Relaxed surfaces of CsLaTe2 (R-3m)

Miller indices refer to the conventional cell with roughly a = 4.8 Å, c = 26.3 Å. A slab's termination, or an adsorbate's site, needn't be the most stable one. Unless it was free, the lattice is the bulk crystal's, which may come from another functional.

A (10-14) slab (4 Cs, 4 La and 8 Te atoms), relaxed in r2SCAN+rVV10:
16
Lattice="4.7288 0 0 0 10.4022 0 0 0 27.3142" pbc="T T F"
Cs 2.364 3.865 8.218
Te 0 6.948 8.157
Te 0 0.849 8.671
La 2.364 9.006 8.672
Te 2.364 9.082 11.797
La 0 0.925 11.917
Cs 0 6.069 11.854
Te 2.364 3.113 12.123
Te 0 0.84 15.191
La 2.364 3.028 15.397
Te 0 5.273 15.517
Cs 2.364 8.286 15.461
Te 2.364 3.104 18.643
La 0 5.349 18.642
Cs 0 0.088 19.096
Te 2.364 7.408 19.158

A (10-17) slab (12 Cs, 12 La and 24 Te atoms), relaxed in r2SCAN+rVV10:
48
Lattice="9.4575 0 0 -2.3644 13.0268 0 0 0 33.0802" pbc="T T F"
Cs 7.092 12.611 8.156
Te -0.005 10.071 9.242
Te 4.735 10.066 9.241
La 2.36 7.959 9.832
Te 0.009 5.803 9.92
Te 4.72 5.834 9.94
La 7.098 7.939 9.882
Cs 2.41 3.035 10.938
Cs 7.046 3.031 10.92
Te -0.001 0.239 11.913
Te 4.729 0.224 11.985
La 0.015 11.081 12.313
La 4.714 11.078 12.31
Te 2.362 8.873 12.815
Te 7.095 8.889 12.851
Cs 0.003 6.004 13.776
Cs 4.726 6.016 13.791
Te 2.366 3.205 14.795
Te 7.091 3.203 14.774
La -0.002 1.012 15.122
La 4.73 0.999 15.134
Te -0.012 11.837 15.477
Te 4.74 11.834 15.474
Cs 2.362 9.012 16.527
Cs 7.096 9.012 16.553
Te 0.012 6.187 17.603
Te 4.717 6.19 17.606
La 7.092 3.998 17.946
La 2.366 3.985 17.958
Te -0.002 1.793 18.285
Te 4.731 1.794 18.306
Cs -0.003 12.02 19.304
Cs 4.731 12.008 19.29
Te 2.363 9.135 20.229
Te 7.095 9.151 20.265
La -0.015 6.943 20.767
La 4.744 6.945 20.77
Te 7.093 4.773 21.096
Te 2.365 4.758 21.167
Cs -0.046 1.962 22.142
Cs 4.776 1.966 22.16
Te 4.737 12.19 23.14
La 2.36 10.085 23.198
La 7.097 10.065 23.248
Te -0.009 12.221 23.16
Te 0.005 7.953 23.839
Te 4.723 7.957 23.839
Cs 2.366 5.413 24.924

A (0001) slab (4 Cs, 4 La and 8 Te atoms), relaxed in r2SCAN+rVV10:
16
Lattice="4.7288 0 0 0 8.1905 0 0 0 34.0876" pbc="T T F"
Cs 0 0.014 8.543
Te 2.364 6.814 10.846
Te 0 2.741 10.854
La 2.364 1.39 12.619
La 0 5.435 12.609
Te 2.364 4.11 14.383
Te 0 8.175 14.367
Cs 0 2.715 17.045
Cs 2.364 6.841 17.043
Te 2.364 1.38 19.721
Te 0 5.446 19.705
La 2.364 4.121 21.479
La 0 8.166 21.468
Te 0 2.742 23.241
Te 2.364 6.814 23.234
Cs 2.364 1.352 25.545

A (10-11) slab (8 Cs, 8 La and 16 Te atoms), relaxed in r2SCAN+rVV10:
32
Lattice="9.2652 0 0 2.4135 9.1444 0 0 0 32.5697" pbc="T T F"
Cs 2.664 9.098 8.053
Te 3.459 1.507 9.078
Te 4.641 6.139 9.094
La 5.594 3.429 10.357
La 6.844 7.962 10.39
Te 7.088 0.595 11.189
Te 8.209 5.147 11.267
Cs 1.163 2.199 12.095
Cs 2.329 6.658 12.096
Te 4.511 3.687 13.277
Te 5.711 8.288 13.281
La 5.88 0.893 14.252
La 7.058 5.474 14.267
Te 9.54 7.261 15.327
Te 8.319 2.697 15.354
Cs 2.415 4.247 16.287
Cs 3.619 8.832 16.282
Te 4.566 1.238 17.216
Te 5.759 5.818 17.243
La 7.006 3.042 18.318
La 8.241 7.606 18.303
Te 8.374 0.248 19.293
Te 9.588 4.792 19.289
Cs 2.457 1.736 20.475
Cs 3.705 6.421 20.473
Te 7.09 7.933 21.302
Te 5.797 3.34 21.38
La 7.292 0.507 22.213
La 8.455 5.117 22.18
Te 9.427 2.429 23.492
Te 10.658 6.94 23.476
Cs 3.37 3.982 24.516

A (12-38) slab (8 Cs, 8 La and 16 Te atoms), relaxed in r2SCAN+rVV10:
32
Lattice="10.4022 0 0 -4.2994 11.7492 0 0 0 28.6219" pbc="T T F"
Te 7.433 6.418 8.231
Cs 4.26 4.323 9.007
Te 4.822 10.24 9.657
La -1.375 4.341 9.816
Te 1.018 2.461 10.446
Cs 1.853 8.398 10.736
La 6.75 8.131 10.769
Te 6.891 2.55 11.092
La 9.266 0.466 12.052
Cs 3.933 0.613 12.162
Te -1.223 6.329 12.182
Te 4.705 6.369 12.382
Te -3.251 10.167 13.327
Cs 1.741 4.373 13.588
La 7.009 4.415 13.754
Te 2.664 10.56 13.76
Te 9.196 2.345 14.862
La 4.85 8.489 14.868
Cs -0.283 8.531 15.034
Te 4.708 2.737 15.295
Te 7.154 6.535 16.24
Te 2.68 6.575 16.44
Cs 1.824 0.542 16.46
La 6.893 0.689 16.57
Te 4.968 10.354 17.53
Cs -0.396 4.506 17.886
La 5.11 4.774 17.853
Te 0.439 10.443 18.175
La 2.833 8.563 18.806
Te 7.037 2.664 18.965
Cs -2.802 8.581 19.615
Te 4.426 6.486 20.391

A (01-12) slab (4 Cs, 4 La and 8 Te atoms), relaxed in r2SCAN+rVV10:
16
Lattice="4.7288 0 0 0 9.2652 0 0 0 31.7658" pbc="T T F"
Te 0 1.148 8.287
Cs 0 6.998 9.734
La 2.364 1.986 10.086
Te 0 3.556 11.823
Te 2.364 8.865 12.146
La 0 1.03 13.917
Cs 2.364 5.599 13.969
Te 2.364 2.256 15.743
Te 0 7.827 16.023
Cs 0 4.485 17.797
La 2.364 9.053 17.849
Te 0 1.219 19.62
Te 2.364 6.527 19.943
La 0 8.097 21.68
Cs 2.364 3.085 22.032
Te 2.364 8.935 23.479

A (11-29) slab (14 Cs, 14 La and 28 Te atoms), relaxed in r2SCAN+rVV10:
56
Lattice="11.4266 0 0 1.957 16.2636 0 0 0 29.2967" pbc="T T F"
Te 11.366 1.746 8.109
La 12.238 15.187 8.769
Cs 4.949 4.88 8.9
Te 8.448 5.668 8.989
Cs 5.805 13.073 8.955
Te 9.36 14.095 9.017
Te 2.005 12.373 9.244
La 9.251 2.956 10.176
La 10.488 11.25 10.23
Te 7.481 10.202 10.692
Te 6.278 1.975 10.818
Cs 3.767 9.271 10.751
Cs 2.562 1.032 10.992
Te 11.469 8.376 10.952
Te 10.248 0.072 11.635
La 8.512 7.247 11.671
La 9.19 15.402 12.006
Te 5.393 6.258 12.521
Te 6.237 14.318 12.647
Cs 1.69 5.39 12.738
Cs 2.617 13.293 12.887
Te 9.436 4.39 13.023
Te 10.347 12.519 13.067
La 7.385 11.424 13.7
La 6.337 3.419 13.778
Cs 12.117 9.429 14.442
Te 4.424 10.383 14.378
Te 3.354 2.407 14.497
Te 8.42 8.55 14.8
Te 7.351 0.574 14.919
Cs 11.084 1.528 14.855
La 5.438 7.538 15.518
La 6.346 15.797 15.597
Te 3.385 14.702 16.23
Te 2.339 6.568 16.274
Cs 11.114 13.928 16.41
Cs 10.084 5.567 16.559
Te 7.495 12.903 16.65
Te 6.382 4.699 16.776
La 4.542 11.819 17.291
La 3.263 3.711 17.626
Te 1.527 10.886 17.662
Te 11.732 2.581 18.344
Cs 9.213 9.926 18.305
Cs 8.007 1.686 18.546
Te 5.497 8.982 18.478
Te 4.293 0.756 18.605
La 2.523 8.001 19.121
La 3.244 15.971 19.067
Te 11.727 14.848 20.052
Te 3.326 5.289 20.308
Te 4.372 13.126 20.28
Cs 7.927 14.148 20.342
Cs 6.826 6.077 20.396
La 1.493 12.034 20.528
Te 11.836 9.212 21.187

A (11-26) slab (7 Cs, 7 La and 14 Te atoms), relaxed in r2SCAN+rVV10:
28
Lattice="8.1905 0 0 2.7302 10.0375 0 0 0 30.5507" pbc="T T F"
Te 5.614 8.25 8.209
Cs 6.775 4.722 8.804
La 8.229 9.306 9.367
Te 7.971 1.11 9.807
Te 9.595 6.727 10.322
Cs 2.699 3.326 11.026
La 4.099 8.473 10.967
Te 6.807 9.944 12.049
Te 5.439 5.744 12.309
Cs 6.818 2.262 13.227
La 8.19 7.221 13.24
Te 2.739 8.795 13.981
Te 1.383 4.572 14.427
Cs 2.73 1.126 15.275
La 4.095 6.145 15.275
Te 6.808 7.719 16.124
Te 5.452 3.495 16.57
La 8.191 5.069 17.311
Cs 9.563 10.028 17.323
Te 2.752 6.546 18.242
Te 1.383 2.346 18.501
Cs 5.491 8.964 19.525
La 4.091 3.817 19.584
Te 6.786 5.564 20.228
Te 5.68 1.143 20.744
La 8.152 2.984 21.183
Cs 9.606 7.568 21.747
Te 2.577 4.04 22.342
